Relaxed structures from a DFT study of Sc on Al's site at the superlattice intrinsic stacking fault on (111) in Al3Sc (Pm-3m)

They can include metastable forms and reference structures, such as a clean host or a free molecule. Learned potentials proposed many of the starting structures, and made any amorphous part.

A guest at one site (Al89Sc31), relaxed in r2SCAN:
120
Lattice="8.6692 -5.0052 0 0 10.0104 0 -2.8897 -1.6684 23.5511" pbc="T T T"
Sc 5.777 -3.33 1.21
Al 1.442 -0.827 1.21
Al 4.332 -0.827 1.209
Al 7.222 -0.826 1.213
Al -0.003 1.674 1.212
Sc 2.887 1.675 1.211
Al 5.777 1.675 1.212
Al 1.443 4.178 1.21
Al 4.333 4.177 1.211
Al 7.222 4.178 1.21
Sc -0.003 6.68 1.21
Al 2.888 6.681 1.209
Al 7.224 -4.166 3.565
Sc 2.888 -1.662 3.558
Al 5.779 -1.661 3.567
Al 1.444 0.84 3.564
Al 4.336 0.839 3.565
Al 7.223 0.84 3.564
Sc 0 3.342 3.564
Al 2.889 3.343 3.567
Sc 5.779 3.341 3.563
Al 1.445 5.845 3.564
Al 4.334 5.845 3.566
Al -0.001 8.349 3.565
Al 4.336 -2.497 5.914
Al 7.225 -2.498 5.918
Sc -0.004 0.009 5.931
Al 2.89 0.003 5.914
Sc 5.784 0.007 5.931
Al 1.443 2.508 5.924
Al 4.339 2.508 5.918
Al 7.224 2.512 5.923
Al 0.003 5.01 5.918
Sc 2.891 5.008 5.931
Al 5.782 5.01 5.919
Al 1.448 7.516 5.912
Al 1.457 -0.832 8.244
Sc 5.784 -3.331 8.276
Al 4.343 -0.829 8.255
Al 7.242 -0.835 8.276
Al 0.007 1.667 8.294
Sc 2.901 1.674 8.269
Al 5.788 1.687 8.275
Al 1.44 4.167 8.277
Al 4.353 4.169 8.276
Al 7.236 4.177 8.296
Sc 0.01 6.676 8.268
Al 2.897 6.676 8.253
Al 7.32 -4.22 10.64
Sc 2.938 -1.69 10.553
Al 5.796 -1.59 10.62
Al 1.409 0.804 10.612
Al 4.394 0.787 10.621
Al 7.149 0.801 10.611
Sc 5.769 3.331 10.648
Sc 0.006 3.361 10.647
Al 2.886 3.431 10.609
Al 1.521 5.821 10.62
Al 4.282 5.796 10.622
Al 0.014 8.4 10.61
Al 2.911 -3.416 12.982
Sc 5.817 -3.353 12.958
Sc 1.515 -0.865 12.953
Al -1.346 -0.811 12.988
Al 4.418 -0.805 12.979
Al 0.037 1.582 12.989
Al 5.777 1.581 12.981
Sc 2.918 1.753 12.96
Al -1.524 4.198 12.983
Al 1.523 4.226 12.981
Al 4.276 4.236 12.983
Sc -0.054 6.617 12.96
Al 4.356 -4.166 15.334
Al -0.004 -1.669 15.329
Al 5.789 -1.682 15.337
Al -1.436 0.834 15.331
Al 1.449 0.846 15.327
Al 4.309 0.836 15.33
Al 2.883 3.341 15.345
Sc 5.762 3.335 15.332
Sc -0.005 3.358 15.333
Al -1.447 5.849 15.343
Al 1.434 5.864 15.33
Sc 2.919 -1.683 15.423
Al 5.776 -4.995 17.695
Al 1.427 -2.494 17.709
Al 4.343 -2.501 17.721
Sc -0.01 0.012 17.694
Al 2.879 0.02 17.708
Sc 5.769 0.008 17.676
Al -1.45 2.51 17.697
Al 1.442 2.512 17.689
Al 4.326 2.515 17.696
Al -0.01 5.015 17.695
Sc 2.883 5.02 17.675
Al -1.45 7.515 17.688
Al 5.773 1.675 20.047
Al -1.449 4.18 20.047
Al 1.442 4.183 20.049
Al 4.33 4.181 20.048
Al 2.886 -3.331 20.052
Sc 5.779 -3.329 20.061
Al -1.449 -0.825 20.053
Al 1.437 -0.823 20.054
Al 4.333 -0.824 20.054
Al -0.004 1.678 20.051
Sc 2.884 1.681 20.055
Sc -0.008 6.683 20.053
Al 4.331 -4.164 22.407
Al -0.004 -1.66 22.406
Sc 2.887 -1.66 22.407
Al 5.777 -1.659 22.407
Al -1.446 0.842 22.407
Al 1.442 0.843 22.408
Al 4.332 0.842 22.406
Sc -0.002 3.347 22.407
Al 2.887 3.346 22.404
Sc 5.777 3.345 22.406
Al -1.449 5.847 22.405
Al 1.443 5.848 22.404

A guest at one site (Al89Sc31), relaxed in r2SCAN:
120
Lattice="8.6692 -5.0052 0 0 10.0104 0 -2.8897 -1.6684 23.5511" pbc="T T T"
Sc 5.781 -3.332 1.22
Al 1.446 -0.829 1.217
Al 4.336 -0.83 1.215
Al 7.227 -0.83 1.216
Al 0.003 1.673 1.216
Sc 2.892 1.673 1.218
Al 5.781 1.673 1.217
Al 1.446 4.175 1.216
Al 4.337 4.176 1.217
Al 7.227 4.176 1.216
Sc 0.001 6.678 1.22
Al 2.891 6.679 1.217
Al 7.226 -4.166 3.575
Sc 2.89 -1.663 3.569
Al 5.78 -1.66 3.573
Al 1.445 0.84 3.572
Al 4.337 0.838 3.572
Al 7.224 0.84 3.573
Sc 0 3.343 3.57
Al 2.888 3.343 3.574
Sc 5.779 3.342 3.569
Al 1.445 5.845 3.576
Al 4.334 5.846 3.574
Al 0 8.348 3.575
Al 4.331 -2.494 5.928
Al 7.225 -2.494 5.93
Sc -0.002 0.007 5.94
Al 2.889 0.005 5.926
Sc 5.779 0.006 5.939
Al 1.44 2.512 5.929
Al 4.336 2.51 5.926
Al 7.221 2.51 5.929
Al -0.001 5.011 5.931
Sc 2.889 5.012 5.941
Al 5.779 5.01 5.93
Al 1.444 7.514 5.927
Sc 5.778 -3.323 8.292
Al 1.449 -0.831 8.274
Al 4.329 -0.828 8.278
Al 7.23 -0.829 8.284
Al -0.001 1.687 8.279
Sc 2.889 1.678 8.28
Al 5.779 1.681 8.276
Al 1.434 4.175 8.282
Al 4.341 4.179 8.275
Al 7.216 4.178 8.278
Sc -0.005 6.682 8.292
Al 2.886 6.69 8.275
Al 7.296 -4.208 10.624
Sc 2.883 -1.667 10.622
Al 5.775 -1.572 10.636
Al 1.369 0.797 10.607
Al 4.403 0.802 10.592
Al 7.145 0.801 10.638
Sc 0.001 3.343 10.648
Al 2.888 3.432 10.608
Sc 5.782 3.354 10.622
Al 1.517 5.806 10.623
Al 4.264 5.804 10.617
Al 0.001 8.431 10.617
Sc 5.781 -3.352 12.945
Al 4.372 -0.804 12.94
Al 5.777 1.629 12.941
Sc 2.85 1.695 12.888
Sc 0.018 6.689 12.947
Al 2.898 -3.419 12.959
Al -1.366 -0.791 12.959
Al 1.395 -0.782 12.968
Al -0.006 1.596 12.976
Al -1.535 4.23 12.996
Al 1.509 4.222 12.975
Al 4.27 4.198 12.969
Al 4.347 -4.168 15.32
Al 0.008 -1.673 15.323
Sc 2.857 -1.731 15.32
Al 5.783 -1.708 15.343
Al 1.458 0.84 15.315
Sc 4.375 0.816 15.277
Al -1.436 0.856 15.325
Sc 0.002 3.339 15.32
Al 2.896 3.329 15.317
Sc 5.822 3.402 15.321
Al 1.435 5.827 15.326
Al -1.404 5.863 15.341
Al 5.785 -4.996 17.696
Al 1.445 -2.503 17.698
Al 4.342 -2.491 17.686
Sc -0.001 -0.005 17.675
Al 2.904 0.002 17.685
Sc 5.831 -0.022 17.745
Al -1.428 2.494 17.691
Al 1.465 2.497 17.678
Al 4.345 2.498 17.685
Al 0.022 5.004 17.69
Sc 2.9 5.019 17.674
Al -1.446 7.505 17.689
Al 1.45 -0.83 20.045
Al 4.34 4.174 20.045
Al 2.892 -3.336 20.053
Sc 5.783 -3.331 20.052
Al -1.439 -0.827 20.054
Al 4.334 -0.829 20.062
Al 0.007 1.668 20.051
Sc 2.892 1.674 20.061
Al 5.781 1.676 20.061
Al -1.429 4.169 20.068
Al 1.454 4.175 20.052
Sc 0.002 6.678 20.053
Al 4.34 -4.165 22.41
Al 0.003 -1.664 22.409
Sc 2.891 -1.664 22.41
Al 5.784 -1.666 22.412
Al -1.44 0.838 22.409
Al 1.448 0.837 22.411
Al 4.337 0.84 22.413
Sc 0.007 3.34 22.412
Al 2.894 3.344 22.41
Sc 5.783 3.344 22.41
Al -1.439 5.844 22.414
Al 1.451 5.843 22.409

A guest at one site (Al89Sc31), relaxed in r2SCAN:
120
Lattice="8.6692 -5.0052 0 0 10.0104 0 -2.8897 -1.6684 23.5511" pbc="T T T"
Sc 5.779 -3.329 1.222
Al 1.448 -0.83 1.219
Al 4.337 -0.827 1.219
Al 7.227 -0.83 1.22
Al -0.001 1.672 1.221
Sc 2.887 1.673 1.222
Al 5.782 1.672 1.223
Al 1.444 4.175 1.221
Al 4.334 4.178 1.224
Al 7.229 4.177 1.222
Sc 0.003 6.677 1.225
Al 2.892 6.68 1.221
Al 7.227 -4.167 3.579
Sc 2.892 -1.664 3.578
Al 5.782 -1.661 3.577
Al 1.446 0.838 3.577
Al 4.337 0.838 3.579
Al 7.225 0.838 3.577
Sc 0.002 3.342 3.578
Al 2.891 3.344 3.579
Sc 5.78 3.342 3.576
Al 1.448 5.844 3.58
Al 4.336 5.844 3.578
Al 0.001 8.349 3.579
Al 4.336 -2.497 5.934
Al 7.229 -2.496 5.934
Sc 0.002 0.004 5.946
Al 2.892 0.003 5.934
Sc 5.783 0.004 5.946
Al 1.446 2.508 5.935
Al 4.339 2.509 5.934
Al 7.223 2.51 5.935
Al 0.001 5.007 5.935
Sc 2.892 5.011 5.947
Al 5.782 5.006 5.935
Al 1.45 7.515 5.934
Sc 5.785 -3.33 8.289
Al 1.453 -0.833 8.283
Al 4.331 -0.832 8.286
Al 7.236 -0.833 8.286
Al 0.004 1.681 8.285
Sc 2.894 1.674 8.291
Al 5.783 1.683 8.283
Al 1.442 4.171 8.288
Al 4.346 4.174 8.283
Al 7.22 4.17 8.286
Sc 0.005 6.679 8.29
Al 2.895 6.687 8.285
Al 7.297 -4.212 10.623
Sc 2.892 -1.661 10.646
Al 5.782 -1.582 10.623
Al 1.374 0.793 10.623
Al 4.411 0.796 10.617
Al 7.156 0.798 10.624
Sc 5.78 3.341 10.645
Al 2.895 3.429 10.621
Al 1.523 5.805 10.623
Al 4.272 5.808 10.62
Al 0.001 8.424 10.619
Sc 0.006 3.341 10.65
Sc 5.79 -3.331 12.949
Sc 2.897 1.671 12.929
Sc 0.005 6.67 12.948
Al 2.899 -3.414 12.964
Al -1.37 -0.794 12.963
Al 1.374 -0.793 12.971
Al 4.406 -0.788 12.968
Al 0.008 1.58 12.96
Al 5.782 1.592 12.97
Al -1.528 4.226 12.958
Al 1.529 4.217 12.958
Al 4.27 4.222 12.97
Sc -0.039 3.362 15.235
Al 4.348 -4.161 15.3
Al 0.002 -1.677 15.302
Sc 2.888 -1.68 15.304
Al 5.766 -1.667 15.316
Al -1.438 0.846 15.316
Al 1.442 0.837 15.302
Al 4.315 0.85 15.322
Al 2.89 3.345 15.303
Sc 5.792 3.349 15.304
Al 1.441 5.835 15.317
Al -1.447 5.858 15.314
Al 5.783 -4.998 17.675
Al 1.445 -2.5 17.676
Al 4.348 -2.482 17.677
Sc -0.035 -0.06 17.66
Al 2.891 -0.013 17.686
Sc 5.781 0.005 17.666
Al -1.455 2.5 17.667
Sc 1.452 2.505 17.682
Al 4.352 2.517 17.687
Al 0.003 5.025 17.666
Sc 2.93 5.075 17.661
Al -1.449 7.494 17.677
Al 1.445 -0.815 20.041
Al 4.349 -0.839 20.046
Al 5.798 1.668 20.045
Al -1.428 4.168 20.034
Al 4.324 4.172 20.042
Al 2.891 -3.328 20.053
Sc 5.771 -3.34 20.051
Al -1.447 -0.831 20.054
Sc 2.935 1.65 20.114
Al 0.001 1.658 20.057
Al 1.461 4.184 20.057
Sc 0.005 6.692 20.051
Al 4.336 -4.162 22.415
Al -0.002 -1.662 22.414
Sc 2.891 -1.658 22.407
Al 5.783 -1.664 22.411
Al -1.442 0.838 22.407
Al 1.439 0.84 22.424
Al 4.349 0.834 22.429
Sc -0.001 3.345 22.42
Al 2.888 3.349 22.423
Sc 5.779 3.342 22.407
Al -1.441 5.845 22.412
Al 1.45 5.846 22.407

A guest at one site (Al89Sc31), relaxed in r2SCAN:
120
Lattice="8.6692 -5.0052 0 0 10.0104 0 -2.8897 -1.6684 23.5511" pbc="T T T"
Sc 5.778 -3.328 1.221
Al 1.446 -0.83 1.22
Al 4.328 -0.829 1.234
Al 7.236 -0.836 1.24
Al 0.001 1.671 1.223
Sc 2.887 1.676 1.231
Al 5.777 1.68 1.235
Al 1.447 4.177 1.222
Al 4.338 4.176 1.219
Al 7.224 4.179 1.225
Sc -0.004 6.678 1.221
Al 2.887 6.678 1.227
Al 7.228 -4.168 3.582
Sc 2.887 -1.663 3.581
Al 5.782 -1.663 3.586
Al 1.443 0.839 3.582
Al 4.335 0.84 3.586
Al 7.227 0.839 3.585
Sc 0.002 3.34 3.582
Al 2.89 3.345 3.583
Sc 5.779 3.345 3.581
Al 1.447 5.843 3.583
Al 4.335 5.846 3.582
Al -0.001 8.347 3.582
Al 4.334 -2.496 5.94
Al 7.228 -2.496 5.938
Al 2.891 0.004 5.94
Al 1.444 2.509 5.94
Al 4.339 2.51 5.939
Al 7.224 2.509 5.94
Al 0.001 5.009 5.939
Al 5.782 5.009 5.937
Al 1.447 7.513 5.936
Sc 0.002 0.005 5.952
Sc 5.78 0.006 5.954
Sc 2.891 5.01 5.954
Sc 5.784 -3.331 8.295
Al 1.456 -0.832 8.288
Al 4.33 -0.832 8.291
Al 7.233 -0.831 8.29
Al 0.003 1.682 8.288
Sc 2.894 1.676 8.295
Al 5.783 1.682 8.289
Al 1.44 4.173 8.291
Al 4.345 4.173 8.288
Al 7.221 4.172 8.29
Sc 0.004 6.68 8.296
Al 2.894 6.688 8.288
Al 7.299 -4.208 10.623
Sc 2.894 -1.664 10.649
Al 5.782 -1.578 10.625
Al 1.378 0.797 10.625
Al 4.41 0.797 10.625
Al 7.156 0.798 10.629
Sc 0.003 3.342 10.648
Sc 5.784 3.344 10.648
Al 2.892 3.425 10.627
Al 1.519 5.802 10.625
Al 4.265 5.803 10.625
Al 0.003 8.43 10.625
Sc 5.781 -3.332 12.94
Sc 2.896 1.673 12.945
Sc 0.004 6.676 12.946
Al 2.893 -3.418 12.969
Al -1.372 -0.789 12.966
Al 1.378 -0.788 12.966
Al 4.411 -0.787 12.969
Al 0.003 1.591 12.967
Al 5.785 1.592 12.972
Al -1.511 4.216 12.971
Al 1.517 4.213 12.971
Al 4.267 4.216 12.971
Al 4.343 -4.164 15.308
Al 0.006 -1.679 15.3
Sc 2.894 -1.668 15.295
Al 5.781 -1.672 15.311
Al -1.459 0.846 15.291
Al 1.462 0.84 15.297
Al 4.33 0.842 15.313
Sc 0.005 3.334 15.308
Al 2.896 3.331 15.309
Sc 5.788 3.338 15.307
Al -1.431 5.844 15.307
Al 1.439 5.845 15.314
Sc -0.038 0.029 17.59
Al 5.768 -4.992 17.668
Al 1.434 -2.508 17.66
Al 4.323 -2.49 17.68
Al 2.895 0.022 17.657
Sc 5.795 0.013 17.653
Al -1.455 2.515 17.67
Al 1.452 2.493 17.673
Al 4.342 2.508 17.662
Al 0.005 5.006 17.661
Sc 2.891 4.995 17.654
Al -1.427 7.516 17.673
Al 2.892 -3.353 20.048
Sc 5.783 -3.332 20.042
Al -1.453 -0.837 20.03
Sc 1.452 -0.831 20.034
Al 4.355 -0.818 20.049
Al 0.004 1.687 20.028
Sc 2.931 1.738 20.042
Al 5.784 1.67 20.038
Al -1.453 4.16 20.038
Al 1.45 4.176 20.04
Al 4.347 4.194 20.037
Sc -0.033 6.613 20.042
Al 4.349 -4.175 22.41
Al 0.002 -1.675 22.417
Al 5.796 -1.668 22.409
Al -1.427 0.831 22.399
Al 1.459 0.846 22.416
Al 4.327 0.835 22.407
Al 2.892 3.349 22.417
Sc 5.772 3.333 22.41
Sc 0.006 3.356 22.41
Al -1.448 5.842 22.419
Al 1.446 5.857 22.407
Sc 2.933 -1.686 22.473

A guest at one site (Al89Sc31), relaxed in r2SCAN:
120
Lattice="8.6692 -5.0052 0 0 10.0104 0 -2.8897 -1.6684 23.5511" pbc="T T T"
Sc 5.784 -3.317 1.223
Al 1.437 -0.834 1.217
Al 4.332 -0.832 1.228
Al 7.226 -0.818 1.217
Al 0.001 1.678 1.229
Sc 2.881 1.664 1.223
Al 5.782 1.661 1.23
Al 1.459 4.165 1.219
Al 4.353 4.166 1.209
Al 7.238 4.182 1.226
Al 2.907 6.673 1.221
Sc 0.044 6.653 1.286
Al 7.229 -4.166 3.582
Sc 2.887 -1.664 3.579
Al 5.778 -1.661 3.588
Al 1.444 0.841 3.587
Al 4.338 0.837 3.583
Al 7.218 0.84 3.596
Sc 0 3.345 3.579
Al 2.892 3.342 3.585
Sc 5.777 3.345 3.591
Al 1.46 5.837 3.603
Al 4.338 5.845 3.585
Al -0.002 8.356 3.597
Al 4.336 -2.497 5.944
Al 7.23 -2.494 5.943
Al 2.89 0.001 5.944
Al 1.446 2.509 5.944
Al 4.337 2.509 5.943
Al 7.222 2.511 5.947
Al 0.004 5.006 5.946
Al 5.782 5.009 5.945
Al 1.452 7.515 5.945
Sc 0 0.008 5.957
Sc 5.779 0.005 5.957
Sc 2.894 5.009 5.959
Sc 5.785 -3.331 8.304
Al 1.456 -0.833 8.293
Al 4.33 -0.834 8.295
Al 7.235 -0.832 8.294
Al 0.005 1.683 8.292
Sc 2.894 1.674 8.303
Al 5.783 1.682 8.295
Al 1.441 4.172 8.295
Al 4.345 4.174 8.295
Al 7.22 4.173 8.296
Sc 0.004 6.68 8.302
Al 2.893 6.688 8.293
Al 7.301 -4.209 10.63
Al 5.782 -1.579 10.63
Al 1.376 0.798 10.631
Al 4.41 0.796 10.63
Al 7.155 0.797 10.632
Al 2.891 3.425 10.631
Al 1.519 5.802 10.632
Al 4.264 5.803 10.631
Al 0.002 8.43 10.631
Sc 2.893 -1.664 10.655
Sc 0.004 3.341 10.654
Sc 5.783 3.342 10.656
Sc 5.781 -3.332 12.947
Sc 2.893 1.672 12.949
Sc 0.002 6.678 12.948
Al 2.892 -3.415 12.977
Al -1.372 -0.788 12.976
Al 1.376 -0.788 12.974
Al 4.409 -0.79 12.973
Al 0.004 1.589 12.975
Al 5.783 1.59 12.975
Al -1.514 4.217 12.974
Al 1.519 4.217 12.974
Al 4.265 4.217 12.975
Al 4.343 -4.165 15.311
Al 0.003 -1.672 15.314
Sc 2.892 -1.669 15.306
Al 5.78 -1.675 15.312
Al -1.451 0.842 15.313
Al 1.452 0.842 15.308
Al 4.332 0.84 15.309
Sc -0.001 3.341 15.303
Al 2.89 3.335 15.311
Sc 5.784 3.34 15.305
Al -1.434 5.849 15.31
Al 1.438 5.847 15.313
Sc 5.787 0.001 17.644
Al 1.439 2.512 17.648
Al 5.786 -4.999 17.662
Al 1.447 -2.502 17.663
Al 4.337 -2.5 17.668
Sc 0.007 0.005 17.655
Al 2.897 -0.002 17.654
Al -1.446 2.505 17.666
Al 4.344 2.506 17.654
Al 0.002 5.014 17.666
Sc 2.895 5.007 17.655
Al -1.441 7.513 17.668
Al 2.894 -3.338 20.019
Sc 5.78 -3.346 20.03
Al -1.436 -0.827 20.02
Al 1.457 -0.823 20.031
Al 4.325 -0.835 20.021
Al -0.012 1.676 20.028
Sc 2.851 1.698 19.967
Al 5.782 1.686 20.018
Al -1.461 4.187 20.041
Al 1.438 4.187 20.03
Al 4.338 4.165 20.032
Sc 0.014 6.688 20.03
Al 4.338 -4.166 22.401
Al 0.003 -1.663 22.4
Sc 2.857 -1.727 22.399
Al 5.782 -1.682 22.411
Al 1.434 0.83 22.391
Sc 4.34 0.838 22.398
Al -1.432 0.855 22.4
Sc 0.004 3.342 22.399
Al 2.895 3.359 22.39
Sc 5.82 3.406 22.399
Al 1.439 5.828 22.4
Al -1.426 5.854 22.412
